Relaxed surfaces of MgCd2O3 (P-3m1)

Miller indices refer to the conventional cell with roughly a = 3.2 Å, c = 7.8 Å. A slab's termination, or an adsorbate's site, needn't be the most stable one. Unless it was free, the lattice is the bulk crystal's, which may come from another functional.

A (01-12) slab (10 Cd, 5 Mg and 15 O atoms), relaxed in r2SCAN:
30
Lattice="3.197 0 0 0 9.7301 0 0 0 23.711" pbc="T T F"
O 0 3.245 7.198
Cd 1.599 4.946 7.207
Cd 1.599 1.56 7.281
O 0 6.691 7.267
O 0 9.619 7.441
Mg 1.599 8.178 7.48
O 1.599 4.832 9.545
O 1.599 8.281 9.526
Mg 0 0.023 9.612
Cd 0 3.153 9.562
Cd 0 6.523 9.562
O 1.599 1.461 9.681
O 0 0.124 11.763
Cd 1.599 8.148 11.843
Mg 1.599 1.576 11.856
O 0 3.027 11.948
Cd 1.599 4.733 11.868
O 0 6.441 11.856
O 1.599 1.691 14.03
Mg 0 3.128 14.099
Cd 0 6.359 14.149
Cd 0 9.728 14.149
O 1.599 4.6 14.185
O 1.599 8.049 14.166
Mg 1.599 4.704 16.231
O 0 3.263 16.27
Cd 1.599 1.591 16.43
O 0 6.19 16.444
Cd 1.599 7.935 16.504
O 0 9.636 16.513

A (01-11) slab (20 Cd, 10 Mg and 30 O atoms), relaxed in r2SCAN:
60
Lattice="6.3941 0 0 -1.5985 8.4663 0 0 0 27.4624" pbc="T T F"
O -0.007 4.368 7.004
Cd 1.534 5.701 7.51
Cd 4.85 5.709 7.505
O 3.191 7.033 7.976
O -0.007 7.32 8.158
Mg 0.05 0.109 8.748
Mg 3.149 0.099 8.735
Cd -0.004 3.109 8.887
O 4.798 1.35 9.021
O 1.594 1.466 9.098
Cd 3.209 3.01 9.378
O 4.761 4.635 9.656
O 1.628 4.664 9.666
Cd 0.002 6.284 10.224
Cd 3.196 6.284 10.228
O 1.614 7.99 10.675
O 4.782 7.983 10.681
Mg 4.82 0.937 11.169
Mg 1.573 0.962 11.192
O 3.203 2.285 11.627
O -0.006 2.281 11.661
Cd 1.571 3.928 11.93
Cd 4.822 3.928 11.938
O 0 5.592 12.384
O 3.196 5.563 12.394
Cd 1.602 7.235 12.864
Cd 4.792 7.232 12.878
O 1.601 0.425 13.254
O 4.794 0.423 13.254
Mg -0.005 1.811 13.732
Mg 3.202 1.811 13.731
O 1.596 3.197 14.209
O 4.798 3.199 14.208
Cd -0.004 4.853 14.599
Cd 3.201 4.856 14.585
O 1.598 6.496 15.078
O 4.797 6.525 15.068
Cd 0.027 8.16 15.532
Cd 3.17 8.16 15.525
O -0.006 1.337 15.835
O 3.203 1.341 15.801
Mg 1.624 2.66 16.27
Mg 4.771 2.685 16.293
O -0.016 4.098 16.788
O 3.21 4.105 16.782
Cd 1.596 5.804 17.238
Cd 4.796 5.804 17.234
O -0.03 7.424 17.796
O 3.232 7.453 17.806
Cd -0.012 0.612 18.084
O 1.603 2.156 18.365
O 4.793 2.272 18.442
Cd 3.201 0.513 18.575
Mg 0.048 3.523 18.728
Mg 3.147 3.513 18.714
O 1.605 4.768 19.305
O 4.802 5.056 19.486
Cd 0.064 6.387 19.953
Cd 3.143 6.379 19.957
O 1.606 7.72 20.459

A (01-13) slab (24 Cd, 12 Mg and 36 O atoms), relaxed in r2SCAN:
72
Lattice="6.3941 0 0 -1.5985 11.5328 0 0 0 25.9047" pbc="T T F"
O 0.003 2.171 7.078
Cd 1.55 0.833 7.514
Cd 4.848 0.836 7.517
O 1.601 11.03 7.952
O 4.797 10.77 8.068
O 1.6 8.132 8.418
Mg -0.031 9.473 8.374
Mg 3.23 9.475 8.372
O 4.801 7.998 8.456
Cd -0.002 6.351 8.707
Cd 3.189 6.359 8.703
O 4.761 4.738 9.05
O 1.608 4.783 9.026
Cd -0.003 3.129 9.123
Cd 3.193 3.14 9.46
O 1.631 1.49 9.825
O 4.772 1.475 9.832
Mg 0 0.014 10.105
Mg 3.199 0.051 10.123
O 0.023 10.106 10.314
O 3.178 10.1 10.315
Cd 1.601 8.369 10.716
Cd 4.791 8.362 10.728
O 0.003 6.728 11.026
O 3.189 6.711 11.037
Cd 1.578 5.062 11.366
Cd 4.812 5.059 11.37
O 0.004 3.444 11.793
O 3.192 3.439 11.799
Mg 1.58 2.025 11.975
Mg 4.817 2.023 11.969
O 0.003 0.566 12.144
O 3.198 0.571 12.172
Cd 0.004 10.441 12.595
Cd 3.195 10.446 12.599
O 4.796 8.764 12.946
O 1.598 8.751 12.959
Cd -0.004 7.074 13.31
Cd 3.199 7.069 13.305
O 4.795 5.411 13.733
O 1.595 5.417 13.76
Mg 0.019 3.957 13.93
Mg 3.176 3.959 13.936
O 1.595 2.539 14.111
O 4.801 2.543 14.106
Cd 0.02 0.92 14.539
Cd 3.18 0.924 14.535
O -0.003 10.787 14.878
O 3.205 10.804 14.868
Cd 4.793 9.146 15.188
Cd 1.604 9.153 15.177
O -0.023 7.409 15.591
O 3.216 7.415 15.59
Mg 4.793 5.932 15.782
Mg 1.599 5.968 15.8
O -0.032 4.493 16.08
O 3.22 4.508 16.073
Cd 4.8 2.842 16.444
Cd 1.602 2.853 16.781
O -0.01 1.2 16.879
O 3.232 1.244 16.855
Cd 0.002 11.164 17.198
Cd 3.205 11.156 17.202
O 1.593 9.517 17.449
Mg 0.031 8.042 17.531
Mg 3.164 8.04 17.533
O 4.794 9.383 17.487
O 1.597 6.745 17.836
O 4.793 6.485 17.953
Cd 0.049 5.149 18.391
Cd 3.145 5.146 18.387
O 1.595 3.811 18.827
